Relaxed crystal structures

NaSr2OsO6 (P21/c), relaxed in r2SCAN:
{"group": "P2_1/c", "cell": {"a": 5.665, "b": 5.828, "c": 9.934, "beta": 125.23}, "sites": [["Na", "2a", 0, 0, 0], ["Sr", "4e", 0.2567, 0.0521, 0.7462], ["Os", "2d", 0.5, 0, 0.5], ["O", "4e", 0.1967, 0.0221, 0.273], ["O", "4e", 0.2635, 0.6801, 0.0371], ["O", "4e", 0.3697, 0.2346, 0.042]]}

NaRa2OsO6 (Fm-3m), relaxed in r2SCAN:
{"group": "Fm-3m", "cell": {"a": 8.411}, "sites": [["Os", "4a", 0, 0, 0], ["Na", "4b", 0.5, 0.5, 0.5], ["Ra", "8c", 0.25, 0.25, 0.25], ["O", "24e", 0.2243, 0, 0]]}

LiRa2OsO6 (Fm-3m), relaxed in r2SCAN:
{"group": "Fm-3m", "cell": {"a": 8.262}, "sites": [["Os", "4a", 0, 0, 0], ["Li", "4b", 0.5, 0.5, 0.5], ["Ra", "8c", 0.25, 0.25, 0.25], ["O", "24e", 0.2292, 0, 0]]}

KBa2OsO6 (P21/c), relaxed in r2SCAN:
{"group": "P2_1/c", "cell": {"a": 6.001, "b": 6.251, "c": 10.495, "beta": 124.43}, "sites": [["K", "2a", 0, 0, 0], ["Ba", "4e", 0.258, 0.0482, 0.7489], ["Os", "2d", 0.5, 0, 0.5], ["O", "4e", 0.211, 0.0349, 0.2899], ["O", "4e", 0.2819, 0.6663, 0.0347], ["O", "4e", 0.387, 0.249, 0.0516]]}
